Relaxed crystal structures

RbScTe4 (P4/nbm), relaxed in r2SCAN+rVV10:
{"group": "P4/nbm", "origin": 2, "cell": {"a": 6.68, "c": 8.884}, "sites": [["Rb", "2a", 0.25, 0.25, 0], ["Sc", "2b", 0.25, 0.25, 0.5], ["Te", "8m", 0.1011, 0.8989, 0.3053]]}

Sc2Te3 (Fddd), relaxed in r2SCAN+rVV10:
{"group": "Fddd", "origin": 2, "cell": {"a": 8.254, "b": 11.662, "c": 24.683}, "sites": [["Sc", "16g", 0.125, 0.125, 0.0429], ["Sc", "16g", 0.125, 0.125, 0.3747], ["Te", "16e", 0.378, 0.125, 0.125], ["Te", "32h", 0.3753, 0.125, 0.4581]]}

RbTe4 (P21/c), relaxed in r2SCAN+rVV10:
{"group": "P2_1/c", "cell": {"a": 9.778, "b": 6.5, "c": 12.536, "beta": 90.03}, "sites": [["Rb", "4e", 0.1708, 0.5835, 0.8798], ["Te", "4e", 0.3496, 0.0801, 0.8431], ["Te", "4e", 0.9675, 0.0901, 0.9041], ["Te", "4e", 0.6504, 0.0667, 0.886], ["Te", "4e", 0.3562, 0.1414, 0.6259]]}

Rb2Te5 (Cmcm), relaxed in r2SCAN+rVV10:
{"group": "Cmcm", "cell": {"a": 9.111, "b": 12.05, "c": 9.875}, "sites": [["Rb", "4c", 0, 0.7965, 0.25], ["Rb", "4c", 0, 0.4365, 0.25], ["Te", "4c", 0, 0.1182, 0.25], ["Te", "16h", 0.24, 0.1122, 0.0359]]}

Rb2Te3 (Pnma), relaxed in r2SCAN:
{"group": "Pnma", "cell": {"a": 16.246, "b": 10.724, "c": 4.807}, "sites": [["Rb", "8d", 0.8771, 0.0311, 0.7125], ["Te", "4c", 0.7583, 0.25, 0.2853], ["Te", "4c", 0.6235, 0.25, 0.6577], ["Te", "4c", 0.4843, 0.25, 0.3048]]}

Rb2Te9 (C2), relaxed in r2SCAN+rVV10:
{"group": "C2", "cell": {"a": 14.449, "b": 4.543, "c": 13.586, "beta": 112.49}, "sites": [["Rb", "4c", 0.6339, 0.37, 0.5035], ["Te", "2a", 0, 0.2717, 0], ["Te", "4c", 0.856, 0.8987, 0.0183], ["Te", "4c", 0.8983, 0.9179, 0.2425], ["Te", "4c", 0.7452, 0.3121, 0.2606], ["Te", "4c", 0.6091, 0.9031, 0.2898]]}

RbTe9 (C2), no spin, relaxed in r2SCAN+rVV10:
{"group": "C2", "cell": {"a": 14.035, "b": 4.61, "c": 12.113, "beta": 94.4}, "sites": [["Rb", "2b", 0, 0.87, 0.5], ["Te", "2a", 0, 0.2492, 0], ["Te", "4c", 0.8435, 0.8555, 0.0151], ["Te", "4c", 0.8144, 0.8647, 0.2499], ["Te", "4c", 0.6561, 0.2491, 0.258], ["Te", "4c", 0.5015, 0.8638, 0.2661]]}

Sc2Te9 (C2/m), no spin, relaxed in r2SCAN+rVV10:
{"group": "C2/m", "cell": {"a": 7.759, "b": 12.213, "c": 8.047, "beta": 111.5}, "sites": [["Sc", "4g", 0, 0.3433, 0], ["Te", "2c", 0, 0, 0.5], ["Te", "4h", 0, 0.3333, 0.5], ["Te", "4i", 0.3377, 0, 0.1614], ["Te", "8j", 0.102, 0.1746, 0.7819]]}

RbSc5Te8 (C2/m), relaxed in r2SCAN+rVV10:
{"group": "C2/m", "cell": {"a": 21.344, "b": 4.15, "c": 10.237, "beta": 104.29}, "sites": [["Rb", "2a", 0, 0, 0], ["Sc", "2d", 0, 0.5, 0.5], ["Sc", "4i", 0.1557, 0, 0.4765], ["Sc", "4i", 0.2948, 0.5, 0.1551], ["Te", "4i", 0.2623, 0, 0.3415], ["Te", "4i", 0.4252, 0.5, 0.334], ["Te", "4i", 0.0844, 0.5, 0.3135], ["Te", "4i", 0.164, 0.5, -0.0015]]}

RbTe4 (P21/c), relaxed in r2SCAN+rVV10:
{"group": "P2_1/c", "cell": {"a": 7.699, "b": 7.118, "c": 13.713, "beta": 93.51}, "sites": [["Rb", "4e", 0.2416, 0.6283, 0.0843], ["Te", "4e", 0.3043, 0.1848, 0.828], ["Te", "4e", 0.15, 0.1138, 0.0148], ["Te", "4e", 0.1737, 0.5611, 0.8016], ["Te", "4e", 0.5296, 0.268, 0.6442]]}

Sc2Te3 (R-3c), no spin, relaxed in r2SCAN+rVV10:
{"group": "R-3c", "cell": {"a": 7.229, "c": 19.927}, "sites": [["Sc", "12c", 0, 0, 0.3395], ["Te", "18e", 0.3218, 0, 0.25]]}

RbSc3Te5 (C2/m), no spin, relaxed in r2SCAN+rVV10:
{"group": "C2/m", "cell": {"a": 20.71, "b": 4.176, "c": 17.36, "beta": 129.48}, "sites": [["Rb", "4i", 0.8826, 0, 0.1589], ["Sc", "2a", 0, 0, 0], ["Sc", "2d", 0, 0.5, 0.5], ["Sc", "4i", 0.1576, 0, 0.4929], ["Sc", "4i", 0.1926, 0.5, 0.2316], ["Te", "4i", 0.2123, 0, 0.3733], ["Te", "4i", 0.3781, 0.5, 0.3716], ["Te", "4i", 0.0421, 0.5, 0.3711], ["Te", "4i", 0.0189, 0.5, 0.1302], ["Te", "4i", 0.1864, 0, 0.1123]]}

RbScTe2 (R-3m), relaxed in r2SCAN+rVV10:
{"group": "R-3m", "cell": {"a": 4.302, "c": 25.166}, "sites": [["Rb", "3a", 0, 0, 0], ["Sc", "3b", 0, 0, 0.5], ["Te", "6c", 0, 0, 0.2305]]}
